Relaxed structures from a DFT study of In on C's site in SiC (P63mc)

They can include metastable forms and reference structures, such as a clean host or a free molecule. Learned potentials proposed many of the starting structures, and made any amorphous part.

A periodic cell (C47InSi48, charge -1), relaxed in r2SCAN:
96
Lattice="0 0 10.0772 9.2335 5.3309 0 0 10.6619 0" pbc="T T T"
Si 4.616 2.665 0.009
Si 0 5.331 0.009
Si 3.078 5.33 0.006
Si 4.616 7.997 0.008
Si 6.155 10.663 0.006
C 4.604 2.659 1.892
C 1.593 2.761 1.887
C -0.001 5.343 1.892
C 3.077 5.327 1.88
C 6.039 5.334 1.886
In 9.231 5.33 1.869
C 1.599 7.891 1.886
C 4.627 7.99 1.892
C 7.631 8.102 1.886
C 3.189 10.66 1.887
C 6.153 10.664 1.88
C 7.639 13.228 1.886
Si 3.067 1.771 2.525
Si 4.558 4.431 2.515
Si 1.556 4.492 2.515
Si 0 7.115 2.524
Si 3.115 7.061 2.514
Si 6.16 7.105 2.525
Si 4.669 9.763 2.515
Si 7.672 9.83 2.514
Si 6.118 12.396 2.514
Si 7.389 4.268 2.635
Si 9.225 7.455 2.637
Si 1.835 9.595 2.636
C 3.065 1.77 4.423
C 4.595 4.434 4.411
C 1.541 4.465 4.412
C 0 7.121 4.423
C 3.096 7.094 4.412
C 6.167 7.102 4.423
C 4.637 9.764 4.412
C 7.691 9.797 4.412
C 6.137 12.426 4.411
C 7.629 4.405 4.498
C 9.232 7.183 4.501
C 1.603 9.735 4.501
Si 0 0 4.979
Si 4.608 2.66 5.038
Si 0 5.342 5.039
Si 3.078 5.331 5.048
Si 4.627 7.991 5.039
Si 6.156 10.662 5.048
Si 1.545 2.7 5.061
Si 6.122 5.32 5.061
Si 1.566 7.973 5.062
Si 7.687 8.032 5.062
Si 3.111 10.65 5.061
Si 7.668 13.304 5.061
C -0.001 0 6.895
C 1.552 2.692 6.926
C 4.617 2.666 6.929
C 0 5.331 6.929
C 3.078 5.33 6.934
C 6.125 5.33 6.924
C 1.556 7.97 6.924
C 4.616 7.997 6.929
C 7.68 8.025 6.925
C 3.108 10.66 6.926
C 6.155 10.663 6.934
C 7.678 13.301 6.924
Si 1.573 0.908 7.497
Si 7.66 6.24 7.495
Si 0.001 8.845 7.495
Si 0.001 3.555 7.559
Si 3.087 3.559 7.57
Si 6.155 3.554 7.559
Si 1.54 6.209 7.569
Si 4.608 6.225 7.569
Si 3.079 8.885 7.559
Si 6.147 8.891 7.569
Si 7.695 11.54 7.569
Si 4.626 11.556 7.57
C 7.637 6.255 9.348
C 0.002 8.817 9.348
C 1.598 0.922 9.351
C 0.001 3.553 9.456
C 3.087 3.56 9.456
C 6.158 3.556 9.456
C 1.54 6.209 9.455
C 4.608 6.225 9.455
C 3.078 8.886 9.455
C 6.147 8.892 9.455
C 7.695 11.54 9.455
C 4.627 11.556 9.456
Si 9.232 5.33 9.7
Si 1.543 2.666 10.075
Si 6.152 5.336 10.074
Si 1.539 7.99 10.074
Si 7.689 7.999 10.074
Si 3.081 10.665 10.075
Si 7.697 13.323 10.074

A periodic cell (C47InSi48, charge +1, atomic moments summing to 1.3 μB), relaxed in r2SCAN:
96
Lattice="0 0 10.0772 9.2335 5.3309 0 0 10.6619 0" pbc="T T T"
Si 4.615 2.665 0.007
Si 0.001 5.337 0.006
Si 3.078 5.337 0
Si 6.137 5.324 0.002
Si 4.622 7.995 0.005
Si 6.158 10.658 0
Si 7.679 13.312 0.002
In 9.183 5.312 1.813
C 4.608 2.66 1.892
C 1.605 2.762 1.881
C -0.001 5.34 1.892
C 3.066 5.344 1.878
C 6.033 5.333 1.889
C 1.567 7.942 1.885
C 4.624 7.991 1.892
C 7.66 8.052 1.884
C 6.152 10.642 1.878
C 3.179 10.67 1.882
C 7.631 13.21 1.889
Si 3.085 1.784 2.531
Si 4.548 4.436 2.523
Si 1.556 4.506 2.521
Si 3.111 7.076 2.522
Si 6.15 7.097 2.534
Si 4.674 9.755 2.521
Si 7.681 9.819 2.522
Si 6.112 12.379 2.523
Si 9.219 12.437 2.534
Si 0.038 2.157 2.637
Si 1.877 9.612 2.642
Si 7.343 14.891 2.649
C 3.071 1.774 4.422
C 4.594 4.436 4.415
C 1.538 4.46 4.413
C 3.086 7.101 4.414
C 6.16 7.099 4.425
C 4.629 9.764 4.413
C 7.692 9.785 4.414
C 6.138 12.422 4.416
C 9.227 12.447 4.426
C 0.003 1.824 4.472
C 7.634 4.407 4.499
C 1.578 9.754 4.472
Si 4.613 2.663 5.044
Si 9.221 5.326 5.01
Si 4.621 7.992 5.044
Si 9.232 10.667 5.044
Si 1.558 2.696 5.059
Si 3.075 5.333 5.051
Si 6.116 5.324 5.067
Si 1.55 7.968 5.058
Si 7.677 8.021 5.056
Si 3.112 10.665 5.059
Si 6.154 10.658 5.051
Si 7.668 13.295 5.068
C 0.001 0.001 6.93
C 1.551 2.691 6.924
C 4.619 2.667 6.931
C 0 5.331 6.93
C 3.077 5.334 6.933
C 6.128 5.33 6.934
C 1.552 7.98 6.926
C 4.616 7.997 6.93
C 7.687 8.017 6.925
C 3.105 10.659 6.923
C 6.157 10.659 6.933
C 7.679 13.303 6.935
Si 1.591 0.919 7.492
Si 7.65 6.244 7.499
Si 9.232 14.165 7.5
Si 0.003 3.56 7.558
Si 3.092 3.564 7.565
Si 6.152 3.552 7.565
Si 1.54 6.209 7.566
Si 4.605 6.227 7.569
Si 3.084 8.884 7.557
Si 6.147 8.89 7.565
Si 7.695 11.535 7.57
Si 4.632 11.557 7.565
C 1.605 0.927 9.371
C 7.651 6.248 9.389
C 0.003 8.833 9.39
C 0.006 3.558 9.454
C 3.091 3.565 9.453
C 6.157 3.554 9.46
C 1.54 6.218 9.454
C 4.611 6.226 9.455
C 3.084 8.888 9.454
C 6.154 8.887 9.454
C 7.697 11.541 9.456
C 4.631 11.556 9.454
Si 0.021 0.013 9.56
Si 1.552 2.689 10.067
Si 1.554 7.99 10.067
Si 7.697 8.014 10.067
Si 3.102 10.661 10.066

A periodic cell (C47InSi48, charge +3), relaxed in r2SCAN:
96
Lattice="0 0 10.0772 9.2335 5.3309 0 0 10.6619 0" pbc="T T T"
Si 4.62 2.666 0.016
Si 0.009 5.346 0.013
Si 3.083 5.347 0.008
Si 6.127 5.312 0.02
Si 4.635 7.996 0.011
Si 7.719 8.026 -0.001
Si 6.168 10.655 0.008
Si 7.667 13.308 0.02
In 9.086 5.296 1.408
C 4.619 2.666 1.899
C 1.614 2.752 1.887
C 0.004 5.339 1.899
C 6.038 5.33 1.905
C 3.057 5.367 1.888
C 1.523 8.022 1.894
C 4.626 7.995 1.897
C 7.708 7.978 1.895
C 6.155 10.619 1.888
C 3.154 10.684 1.887
C 7.628 13.204 1.905
Si 3.107 1.8 2.54
Si 4.55 4.443 2.538
Si 1.555 4.51 2.531
Si 3.107 7.106 2.538
Si 6.147 7.089 2.546
Si 4.669 9.75 2.531
Si 7.704 9.797 2.538
Si 6.117 12.371 2.537
Si 9.209 12.434 2.546
Si 0.098 2.082 2.636
Si 1.826 9.694 2.641
Si 7.384 14.902 2.637
C 3.086 1.783 4.426
C 4.603 4.442 4.427
C 1.544 4.461 4.417
C 3.086 7.114 4.422
C 6.162 7.103 4.433
C 4.631 9.768 4.417
C 7.702 9.777 4.423
C 6.147 12.425 4.426
C 9.232 12.444 4.432
C 0.02 1.797 4.465
C 1.56 9.78 4.462
C 7.665 15.083 4.494
Si 9.226 5.329 5.024
Si 1.546 7.97 5.049
Si 7.679 8.016 5.05
Si 3.128 10.68 5.05
Si 1.579 2.702 5.052
Si 4.626 2.67 5.054
Si 0.007 5.334 5.053
Si 3.08 5.339 5.055
Si 6.123 5.332 5.062
Si 4.624 7.999 5.053
Si 6.162 10.658 5.055
Si 7.679 13.293 5.064
C 1.565 2.711 6.918
C 0.01 5.334 6.937
C 3.085 5.343 6.937
C 6.132 5.329 6.942
C 1.565 7.985 6.927
C 4.626 8.001 6.936
C 7.699 8.021 6.931
C 3.129 10.659 6.916
C 6.169 10.659 6.937
C 4.629 13.333 6.939
C 7.681 13.302 6.94
C 0.017 10.669 7.042
Si 1.694 0.978 7.483
Si 7.593 6.282 7.502
Si 0.004 8.757 7.5
Si 0.015 3.571 7.567
Si 3.112 3.582 7.572
Si 1.551 6.206 7.573
Si 4.603 6.235 7.576
Si 3.101 8.886 7.564
Si 6.152 8.899 7.573
Si 7.701 11.526 7.577
Si 4.657 11.562 7.571
Si 6.155 14.213 7.579
Si 0.055 10.684 9.043
C 1.61 0.929 9.387
C 0.009 8.876 9.446
C 0.019 3.565 9.459
C 3.098 3.573 9.46
C 1.546 6.235 9.464
C 4.624 6.229 9.461
C 7.699 6.225 9.458
C 3.096 8.893 9.458
C 6.173 8.88 9.463
C 7.705 11.547 9.462
C 4.64 11.556 9.461
C 6.163 14.217 9.468
Si 1.562 2.706 10.071
Si 1.573 8.003 10.074
Si 3.119 10.66 10.067

A periodic cell (C47InSi48, charge +3, atomic moments summing to 1.2 μB), relaxed in r2SCAN:
96
Lattice="0 0 10.0772 9.2335 5.3309 0 0 10.6619 0" pbc="T T T"
Si 1.539 2.7 0.005
Si 4.608 2.66 0.014
Si 0 5.341 0.015
Si 3.078 5.332 0.009
Si 6.127 5.312 0.006
Si 1.569 7.98 0.004
Si 4.625 7.992 0.015
Si 7.696 8.031 0.005
Si 3.107 10.645 0.005
Si 6.156 10.661 0.009
Si 7.664 13.311 0.005
In 9.218 5.331 1.421
C 1.576 2.722 1.899
C 4.61 2.662 1.9
C 3.074 5.333 1.889
C 6.084 5.337 1.899
C 1.567 7.932 1.898
C 4.621 7.993 1.899
C 7.652 8.055 1.899
C 3.145 10.666 1.899
C 6.154 10.658 1.889
C 9.232 10.668 1.9
C 7.664 13.264 1.899
Si 3.085 1.782 2.546
Si 4.562 4.429 2.536
Si 1.552 4.494 2.534
Si 3.114 7.071 2.535
Si 6.141 7.114 2.546
Si 4.666 9.759 2.534
Si 7.679 9.825 2.535
Si 6.116 12.399 2.535
Si 9.231 12.425 2.545
Si 7.401 4.274 2.647
Si 9.23 7.438 2.64
Si 1.817 9.61 2.635
C 3.075 1.776 4.431
C 4.604 4.437 4.424
C 1.539 4.454 4.422
C 3.086 7.102 4.423
C 6.155 7.107 4.432
C 4.626 9.768 4.422
C 7.693 9.784 4.423
C 6.144 12.431 4.423
C 9.232 12.44 4.432
C 7.67 4.429 4.478
C 9.232 7.132 4.476
C 1.558 9.762 4.473
Si 0 0 5.023
Si 1.565 2.694 5.055
Si 4.616 2.665 5.054
Si 0 5.33 5.054
Si 3.077 5.332 5.056
Si 6.116 5.34 5.058
Si 1.55 7.961 5.055
Si 4.615 7.997 5.054
Si 7.668 8.024 5.057
Si 3.115 10.67 5.054
Si 6.155 10.661 5.056
Si 7.682 13.289 5.058
C 1.551 2.699 6.93
C 4.618 2.666 6.939
C 0 5.329 6.939
C 3.078 5.332 6.939
C 6.123 5.325 6.932
C 1.56 7.971 6.93
C 4.615 7.997 6.939
C 7.684 8.027 6.932
C 3.112 10.655 6.929
C 6.156 10.661 6.939
C 7.672 13.301 6.931
C 0 0 7.044
Si 1.667 0.962 7.497
Si 7.575 6.289 7.498
Si 0 8.743 7.498
Si 6.145 3.547 7.572
Si 0.001 3.567 7.571
Si 3.099 3.572 7.575
Si 1.544 6.194 7.574
Si 4.593 6.229 7.575
Si 3.09 8.879 7.571
Si 6.137 8.901 7.575
Si 7.691 11.524 7.575
Si 4.643 11.559 7.574
Si 0.007 10.663 9.042
C 1.57 0.906 9.429
C 7.675 6.232 9.438
C 0.001 8.857 9.434
C 0.002 3.56 9.463
C 3.082 3.557 9.463
C 6.152 3.551 9.463
C 1.54 6.218 9.463
C 4.616 6.222 9.463
C 3.084 8.883 9.463
C 6.155 8.886 9.463
C 7.696 11.548 9.463
C 4.622 11.552 9.463

A periodic cell (C47InSi48, atomic moments summing to 0.6 μB), relaxed in r2SCAN:
96
Lattice="0 0 10.0772 9.2335 5.3309 0 0 10.6619 0" pbc="T T T"
Si 4.617 2.667 0.007
Si 0 5.333 0.005
Si 3.076 5.336 0.001
Si 4.618 7.996 0.004
Si 6.157 10.658 0.001
In 9.194 5.312 1.838
C 4.609 2.661 1.891
C 1.601 2.757 1.883
C 0.001 5.341 1.892
C 3.067 5.345 1.878
C 6.041 5.333 1.886
C 1.566 7.952 1.888
C 4.626 7.991 1.891
C 7.669 8.043 1.885
C 6.155 10.642 1.878
C 3.177 10.668 1.885
C 7.636 13.218 1.886
Si 3.082 1.781 2.53
Si 4.554 4.437 2.518
Si 1.556 4.5 2.517
Si 3.107 7.082 2.519
Si 6.156 7.095 2.531
Si 4.67 9.757 2.518
Si 7.685 9.812 2.518
Si 6.118 12.384 2.518
Si 9.222 12.444 2.532
Si 0.044 2.129 2.661
Si 1.856 9.633 2.672
Si 7.364 14.904 2.656
C 3.069 1.772 4.424
C 4.593 4.435 4.411
C 1.539 4.463 4.411
C 3.09 7.099 4.411
C 6.164 7.099 4.424
C 4.633 9.763 4.411
C 7.693 9.789 4.411
C 6.137 12.421 4.412
C 9.23 12.45 4.425
C 0.004 1.841 4.496
C 1.597 9.744 4.503
C 7.625 15.063 4.508
Si 4.612 2.662 5.042
Si -0.001 5.339 5.042
Si 3.076 5.333 5.049
Si 9.224 5.326 4.995
Si 4.624 7.991 5.042
Si 6.156 10.659 5.049
Si 1.556 2.7 5.067
Si 6.116 5.319 5.067
Si 1.558 7.968 5.065
Si 7.681 8.027 5.061
Si 3.117 10.66 5.069
Si 7.665 13.297 5.069
C 1.553 2.693 6.925
C 4.618 2.666 6.93
C 0 5.331 6.929
C 3.076 5.333 6.934
C 6.122 5.329 6.926
C 9.232 5.331 6.899
C 1.556 7.974 6.924
C 4.616 7.997 6.929
C 7.684 8.023 6.921
C 3.109 10.66 6.926
C 6.156 10.66 6.934
C 7.677 13.299 6.928
Si 1.578 0.911 7.492
Si 7.655 6.241 7.489
Si 9.232 14.173 7.492
Si 0.002 3.557 7.556
Si 3.089 3.562 7.568
Si 6.155 3.553 7.56
Si 1.539 6.211 7.568
Si 4.606 6.226 7.569
Si 3.081 8.885 7.558
Si 6.149 8.889 7.567
Si 7.695 11.538 7.57
Si 4.629 11.556 7.569
C 1.602 0.927 9.345
C 7.634 6.256 9.343
C 0.001 8.821 9.348
C 0.004 3.555 9.453
C 3.089 3.564 9.456
C 6.158 3.556 9.457
C 1.539 6.217 9.457
C 4.608 6.226 9.455
C 3.08 8.888 9.454
C 6.152 8.888 9.456
C 7.695 11.539 9.456
C 4.629 11.556 9.457
Si 0.001 0.009 9.658
Si 1.548 2.672 10.063
Si 6.149 5.333 10.069
Si 1.538 8 10.063
Si 7.696 7.996 10.061
Si 3.085 10.667 10.064
Si 7.693 13.32 10.07

A periodic cell (C47InSi48, charge +2, atomic moments summing to 0.6 μB), relaxed in r2SCAN:
96
Lattice="0 0 10.0772 9.2335 5.3309 0 0 10.6619 0" pbc="T T T"
Si 1.557 2.703 0.006
Si 4.619 2.666 0.016
Si 0.009 5.344 0.015
Si 3.085 5.341 0.011
Si 6.134 5.318 0.021
Si 1.574 7.991 0.008
Si 4.633 7.997 0.014
Si 7.709 8.03 0.01
Si 3.117 10.658 0.004
Si 6.166 10.662 0.011
Si 7.674 13.312 0.021
In 9.161 5.309 1.506
C 4.617 2.666 1.898
C 1.609 2.76 1.893
C 0.005 5.34 1.898
C 3.07 5.348 1.888
C 6.039 5.336 1.904
C 1.569 7.95 1.898
C 4.627 7.995 1.897
C 7.668 8.051 1.898
C 6.156 10.644 1.888
C 3.178 10.674 1.893
C 7.638 13.213 1.903
Si 3.096 1.79 2.534
Si 4.554 4.439 2.532
Si 1.559 4.505 2.527
Si 3.115 7.084 2.53
Si 6.15 7.104 2.538
Si 4.674 9.758 2.527
Si 7.689 9.818 2.531
Si 6.118 12.383 2.531
Si 9.225 12.433 2.538
Si 0.047 2.095 2.61
Si 1.824 9.652 2.611
Si 7.393 14.919 2.62
C 3.082 1.78 4.424
C 4.605 4.44 4.423
C 1.544 4.462 4.417
C 0.002 7.115 4.429
C 3.092 7.107 4.42
C 6.164 7.106 4.429
C 4.634 9.768 4.417
C 7.7 9.786 4.421
C 6.147 12.429 4.423
C 0.012 1.805 4.466
C 1.565 9.77 4.464
C 7.666 15.086 4.487
Si -0.001 0.001 5.013
Si 1.569 2.699 5.047
Si 4.623 2.668 5.049
Si 0.006 5.336 5.049
Si 1.554 7.972 5.046
Si 4.625 7.998 5.048
Si 7.683 8.022 5.047
Si 3.121 10.672 5.045
Si 3.082 5.337 5.053
Si 6.126 5.332 5.056
Si 6.162 10.662 5.053
Si 7.681 13.298 5.056
C 1.562 2.706 6.92
C 0.009 5.333 6.936
C 3.086 5.339 6.936
C 6.131 5.33 6.936
C 1.566 7.98 6.926
C 4.624 8.001 6.935
C 7.695 8.026 6.928
C 3.124 10.659 6.918
C 6.166 10.663 6.936
C 4.628 13.332 6.937
C 7.681 13.304 6.935
C 0.013 10.667 7.05
Si 1.677 0.967 7.492
Si 7.594 6.284 7.505
Si 0.007 8.76 7.504
Si 0.012 3.569 7.568
Si 3.107 3.577 7.572
Si 1.551 6.204 7.572
Si 4.604 6.233 7.576
Si 3.097 8.886 7.567
Si 6.149 8.901 7.572
Si 7.7 11.529 7.576
Si 4.652 11.562 7.572
Si 6.156 14.214 7.575
Si 0.036 10.678 9.094
C 1.603 0.924 9.401
C 7.685 6.236 9.444
C 0.011 8.862 9.438
C 0.014 3.563 9.461
C 3.095 3.568 9.459
C 1.548 6.226 9.46
C 4.623 6.228 9.46
C 3.093 8.891 9.46
C 6.166 8.887 9.46
C 7.705 11.548 9.461
C 4.636 11.557 9.459
C 6.163 14.218 9.467

A periodic cell (C47InSi48, charge +2, atomic moments summing to 1.9 μB), relaxed in r2SCAN:
96
Lattice="0 0 10.0772 9.2335 5.3309 0 0 10.6619 0" pbc="T T T"
Si 4.619 2.666 0.002
Si 0.007 5.34 0.002
Si 4.629 7.998 0.002
In 0.008 0.005 1.725
C 1.584 2.73 1.887
C 4.615 2.664 1.891
C 0.007 5.343 1.891
C 3.083 5.336 1.876
C 6.089 5.34 1.885
C 1.579 7.931 1.885
C 4.631 7.996 1.89
C 7.658 8.062 1.885
C 3.157 10.668 1.887
C 6.162 10.663 1.876
C 7.669 13.266 1.886
Si 3.089 1.783 2.541
Si 4.567 4.433 2.525
Si 1.562 4.501 2.524
Si 0.006 7.103 2.539
Si 3.124 7.069 2.524
Si 6.154 7.115 2.539
Si 4.679 9.763 2.524
Si 7.684 9.832 2.524
Si 6.123 12.4 2.524
Si 0.003 2.17 2.668
Si 7.36 4.25 2.668
Si 1.882 9.579 2.668
C 3.079 1.778 4.426
C 4.609 4.44 4.413
C 1.547 4.46 4.413
C 0.007 7.116 4.425
C 3.096 7.103 4.413
C 6.166 7.109 4.425
C 4.636 9.771 4.413
C 7.699 9.791 4.413
C 6.15 12.433 4.413
C 0.006 1.827 4.483
C 7.66 4.422 4.481
C 1.585 9.754 4.483
Si 0.007 0.004 5.023
Si 4.622 2.668 5.048
Si 0.007 5.337 5.047
Si 4.626 7.999 5.047
Si 1.57 2.7 5.064
Si 3.084 5.335 5.051
Si 6.123 5.34 5.063
Si 1.561 7.964 5.064
Si 7.678 8.031 5.064
Si 3.124 10.67 5.064
Si 6.163 10.665 5.051
Si 7.687 13.294 5.063
C 0.007 0.004 6.949
C 1.556 2.695 6.926
C 4.625 2.669 6.931
C 0.007 5.334 6.93
C 3.085 5.334 6.933
C 6.136 5.331 6.926
C 1.563 7.979 6.926
C 4.623 8 6.93
C 7.692 8.025 6.926
C 3.112 10.662 6.926
C 6.163 10.666 6.933
C 7.685 13.309 6.926
Si 1.607 0.927 7.492
Si 7.643 6.258 7.491
Si 0.008 8.82 7.491
Si 0.008 3.565 7.558
Si 3.099 3.567 7.566
Si 6.157 3.554 7.558
Si 1.549 6.208 7.565
Si 4.61 6.23 7.565
Si 3.092 8.885 7.558
Si 6.151 8.898 7.565
Si 7.701 11.538 7.565
Si 4.639 11.56 7.566
C 1.604 0.926 9.381
C 7.647 6.256 9.379
C 0.008 8.824 9.379
Si 0.007 0.004 9.46
C 0.008 3.561 9.454
C 3.092 3.563 9.456
C 6.161 3.557 9.454
C 1.548 6.217 9.454
C 4.619 6.227 9.455
C 3.089 8.888 9.454
C 6.158 8.893 9.454
C 7.702 11.548 9.455
C 4.632 11.557 9.456
Si 1.549 2.691 10.064
Si 3.085 5.336 10.072
Si 6.143 5.326 10.062
Si 1.564 7.987 10.062
Si 7.699 8.022 10.062
Si 3.106 10.657 10.064
Si 6.163 10.665 10.072
Si 7.684 13.318 10.063

A periodic cell (C47InSi48, charge +5), relaxed in r2SCAN:
96
Lattice="0 0 10.0772 9.2335 5.3309 0 0 10.6619 0" pbc="T T T"
Si 4.613 2.663 0.008
Si 0.009 5.348 0.009
Si 3.086 5.337 0
Si 4.636 7.995 0.009
Si 6.164 10.665 -0.001
In 9.206 5.331 1.26
C 1.557 2.677 1.894
C 4.617 2.665 1.898
C 0.007 5.341 1.898
C 3.08 5.342 1.884
C 6.154 5.344 1.89
C 1.54 7.986 1.891
C 4.63 7.997 1.898
C 7.687 8.001 1.89
C 3.096 10.671 1.894
C 6.162 10.656 1.884
C 7.704 13.317 1.892
Si 4.577 4.428 2.542
Si 1.554 4.499 2.54
Si 3.124 7.083 2.542
Si 4.672 9.757 2.54
Si 7.696 9.825 2.542
Si 6.122 12.409 2.542
Si 3.094 1.786 2.558
Si 0.006 7.096 2.558
Si 6.149 7.119 2.558
Si 0.007 2.133 2.691
Si 1.841 9.606 2.684
Si 7.378 14.92 2.701
C 3.085 1.781 4.435
C 4.617 4.443 4.422
C 1.547 4.451 4.421
C 0.007 7.109 4.435
C 3.09 7.109 4.421
C 6.161 7.112 4.435
C 4.628 9.775 4.421
C 7.701 9.783 4.422
C 6.157 12.438 4.422
C 0.006 1.797 4.479
C 7.684 4.436 4.48
C 1.559 9.768 4.477
Si 0.009 10.666 5.038
Si 1.584 2.7 5.067
Si 4.627 2.671 5.06
Si 0.009 5.329 5.059
Si 3.084 5.336 5.058
Si 6.116 5.354 5.069
Si 1.554 7.953 5.066
Si 4.619 8.004 5.059
Si 7.664 8.03 5.067
Si 3.13 10.682 5.066
Si 6.162 10.664 5.058
Si 7.695 13.28 5.068
C 1.558 2.705 6.934
C 4.627 2.67 6.939
C 0.008 5.333 6.939
C 3.087 5.335 6.938
C 6.129 5.327 6.934
C 1.569 7.975 6.934
C 4.623 8.001 6.939
C 7.692 8.032 6.935
C 3.122 10.658 6.933
C 6.164 10.666 6.938
C 7.678 13.304 6.934
C 0.007 0.003 7.02
Si 1.688 0.974 7.486
Si 7.57 6.299 7.487
Si 0.007 8.733 7.487
Si 0.009 3.575 7.57
Si 3.11 3.578 7.575
Si 1.552 6.195 7.574
Si 4.598 6.234 7.574
Si 3.101 8.881 7.569
Si 6.142 8.907 7.573
Si 7.699 11.525 7.575
Si 4.654 11.564 7.574
Si 6.149 14.211 7.57
Si 0.016 10.666 8.949
C 1.562 0.901 9.437
C 7.697 6.227 9.443
C 0.008 8.878 9.441
C 0.009 3.568 9.46
C 3.086 3.56 9.466
C 6.156 3.553 9.459
C 1.548 6.225 9.464
C 4.626 6.224 9.464
C 3.095 8.885 9.46
C 6.165 8.889 9.463
C 4.625 11.553 9.465
C 7.704 11.554 9.465
Si 1.541 2.705 10.066
Si 6.134 5.311 10.061
Si 1.58 7.988 10.064
Si 7.708 8.037 10.062
Si 3.113 10.643 10.066
Si 7.667 13.318 10.062

A periodic cell (C47InSi48, charge +4, atomic moments summing to 0.6 μB), relaxed in r2SCAN:
96
Lattice="0 0 10.0772 9.2335 5.3309 0 0 10.6619 0" pbc="T T T"
Si 4.616 2.664 0.012
Si 0.009 5.346 0.011
Si 3.084 5.342 0.004
Si 6.128 5.311 0.001
Si 4.635 7.996 0.011
Si 6.165 10.66 0.003
Si 7.665 13.31 0.002
In 9.124 5.301 1.349
C 1.584 2.713 1.891
C 4.619 2.666 1.899
C 0.006 5.339 1.899
C 6.096 5.337 1.899
C 3.068 5.353 1.886
C 1.531 8.003 1.894
C 4.627 7.997 1.898
C 7.696 7.99 1.893
C 6.159 10.639 1.885
C 3.123 10.678 1.891
C 7.665 13.26 1.899
Si 3.101 1.793 2.548
Si 4.566 4.438 2.537
Si 1.556 4.501 2.533
Si 3.115 7.093 2.538
Si 4.67 9.756 2.534
Si 7.698 9.811 2.538
Si 6.123 12.392 2.536
Si 6.147 7.105 2.553
Si 9.225 12.429 2.552
Si 0.049 2.092 2.657
Si 1.824 9.653 2.657
Si 7.396 14.92 2.669
C 3.086 1.782 4.43
C 4.613 4.443 4.423
C 1.545 4.456 4.417
C 0.003 7.111 4.434
C 3.087 7.112 4.421
C 6.162 7.108 4.435
C 4.63 9.771 4.417
C 7.703 9.779 4.421
C 6.154 12.433 4.422
C 0.014 1.797 4.469
C 1.56 9.775 4.467
C 7.676 15.091 4.488
Si 0.003 0.002 5.032
Si 1.582 2.701 5.059
Si 4.627 2.671 5.056
Si 0.008 5.331 5.056
Si 3.083 5.338 5.054
Si 6.121 5.343 5.067
Si 1.55 7.963 5.058
Si 4.621 8.002 5.056
Si 7.673 8.022 5.059
Si 3.129 10.681 5.057
Si 6.163 10.661 5.054
Si 7.688 13.288 5.068
C 1.563 2.709 6.924
C 0.009 5.333 6.938
C 3.086 5.339 6.936
C 6.131 5.329 6.94
C 1.566 7.98 6.932
C 4.624 8.002 6.938
C 7.696 8.025 6.934
C 3.127 10.659 6.923
C 6.167 10.662 6.936
C 4.628 13.333 6.938
C 7.68 13.303 6.939
C 0.013 10.668 7.034
Si 1.694 0.978 7.486
Si 7.582 6.29 7.498
Si 0.005 8.746 7.497
Si 0.013 3.572 7.567
Si 3.111 3.581 7.573
Si 1.552 6.2 7.574
Si 4.6 6.235 7.575
Si 3.1 8.885 7.566
Si 6.146 8.903 7.573
Si 7.7 11.525 7.576
Si 4.656 11.563 7.572
Si 6.152 14.212 7.574
Si 0.04 10.679 9
C 1.589 0.918 9.409
C 0.014 3.566 9.459
C 3.092 3.566 9.463
C 1.546 6.23 9.464
C 4.624 6.228 9.463
C 7.699 6.225 9.456
C 0.007 8.879 9.45
C 3.095 8.889 9.458
C 6.169 8.884 9.463
C 7.705 11.549 9.464
C 4.633 11.555 9.463
C 6.159 14.216 9.463
Si 1.551 2.704 10.068
Si 1.577 7.996 10.07
Si 7.714 8.032 10.07
Si 3.114 10.652 10.066

A periodic cell (C47InSi48, charge -1), relaxed in r2SCAN:
96
Lattice="0 0 10.0772 9.2335 5.3309 0 0 10.6619 0" pbc="T T T"
Si 4.634 2.678 0.008
Si 0.001 5.318 0.002
Si 3.098 5.338 0.008
Si 6.168 5.337 0.002
Si 1.538 7.975 0.008
Si 4.601 8.009 0.007
Si 3.067 10.668 0.002
Si 6.137 10.671 0.007
Si 7.698 13.306 0.007
C 1.598 2.698 1.787
C 7.634 8.03 1.783
C 0 10.591 1.784
C 4.63 2.673 1.888
C 0 5.316 1.893
C 3.092 5.337 1.888
C 6.168 5.337 1.894
C 1.54 7.979 1.888
C 4.603 8.004 1.887
C 3.066 10.668 1.893
C 6.141 10.67 1.887
C 7.695 13.31 1.888
Si 9.23 7.106 2.139
Si 3.082 1.791 2.513
Si 1.554 4.437 2.513
Si 4.627 4.447 2.522
Si -0.001 7.094 2.522
Si 3.078 7.106 2.526
Si 6.149 7.123 2.513
Si 1.528 9.758 2.513
Si 4.604 9.779 2.522
Si 7.676 9.77 2.513
Si 6.155 12.439 2.526
Si 7.705 15.09 2.513
In 0.002 1.778 4.411
C 1.604 4.537 4.407
C 4.634 4.451 4.413
C 0.001 7.087 4.413
C 3.08 7.106 4.41
C 6.042 7.12 4.407
C 1.593 9.661 4.408
C 4.6 9.783 4.413
C 7.624 9.873 4.407
C 3.195 12.446 4.407
C 6.157 12.441 4.41
C 7.649 15 4.407
Si 6.173 5.34 5.027
Si 3.122 5.371 5.036
Si 1.555 7.933 5.036
Si 4.562 8.014 5.036
Si 9.232 10.645 5.028
Si 3.064 10.668 5.028
Si 6.11 10.705 5.036
Si 4.676 13.344 5.036
Si 7.684 13.271 5.035
Si 1.848 2.841 5.168
Si 7.393 8.177 5.166
Si 0.008 10.308 5.165
C 0.001 5.321 6.918
C 3.099 5.343 6.927
C 6.164 5.335 6.918
C 1.541 7.97 6.928
C 4.597 8.008 6.928
C 3.071 10.666 6.918
C 6.135 10.675 6.928
C 4.639 13.339 6.927
C 7.695 13.303 6.928
C 1.605 2.702 7.027
C 7.631 8.034 7.026
C 0.002 10.587 7.026
Si 0.002 3.554 7.552
Si 3.131 3.583 7.593
Si 1.549 6.202 7.559
Si 4.629 6.234 7.559
Si 7.696 6.219 7.551
Si 0.003 8.826 7.593
Si 3.061 8.886 7.559
Si 6.107 8.915 7.593
Si 7.688 11.534 7.559
Si 1.541 11.55 7.553
Si 4.607 11.566 7.559
Si 6.176 14.217 7.559
C 0.002 3.557 9.438
C 7.694 6.218 9.437
C 1.543 11.549 9.438
C 3.133 3.585 9.455
C 1.548 6.202 9.455
C 4.63 6.234 9.455
C 0.003 8.823 9.454
C 3.062 8.888 9.455
C 6.104 8.917 9.454
C 7.69 11.534 9.455
C 4.607 11.565 9.455
C 6.176 14.219 9.456
Si 1.577 2.687 10.018
Si 7.658 8.018 10.016
Si 0.001 10.618 10.016
